Relaxed crystal structures

DyCrO3 (Pnma), relaxed in r2SCAN+U:
{"group": "Pnma", "cell": {"a": 5.53, "b": 7.538, "c": 5.234}, "sites": [["Dy", "4c", 0.068, 0.25, 0.4815], ["Cr", "4a", 0, 0, 0], ["O", "4c", 0.4645, 0.25, 0.6069], ["O", "8d", 0.1983, 0.5546, 0.6935]]}

YbMnO3 (Pnma), relaxed in r2SCAN+U:
{"group": "Pnma", "cell": {"a": 5.637, "b": 7.425, "c": 5.234}, "sites": [["Yb", "4c", 0.0755, 0.25, 0.4799], ["Mn", "4a", 0, 0, 0], ["O", "4c", 0.4638, 0.25, 0.6114], ["O", "8d", 0.1865, 0.5554, 0.7007]]}

YbMnO3 (Pnma), relaxed in HSE06:
{"group": "Pnma", "cell": {"a": 5.834, "b": 7.257, "c": 5.24}, "sites": [["Yb", "4c", 0.0842, 0.25, 0.4868], ["Mn", "4a", 0, 0, 0], ["O", "4c", 0.4545, 0.25, 0.6187], ["O", "8d", 0.1654, 0.5547, 0.6993]]}

TbFeO3 (Pnma), relaxed in r2SCAN+U:
{"group": "Pnma", "cell": {"a": 5.61, "b": 7.638, "c": 5.297}, "sites": [["Tb", "4c", 0.0681, 0.25, 0.4812], ["Fe", "4a", 0, 0, 0], ["O", "4c", 0.462, 0.25, 0.6096], ["O", "8d", 0.1967, 0.5566, 0.6942]]}

TbMnO3 (Pnma), relaxed in r2SCAN+U:
{"group": "Pnma", "cell": {"a": 5.844, "b": 7.405, "c": 5.286}, "sites": [["Tb", "4c", 0.0831, 0.25, 0.4817], ["Mn", "4a", 0, 0, 0], ["O", "4c", 0.4632, 0.25, 0.6119], ["O", "8d", 0.1743, 0.5534, 0.7029]]}
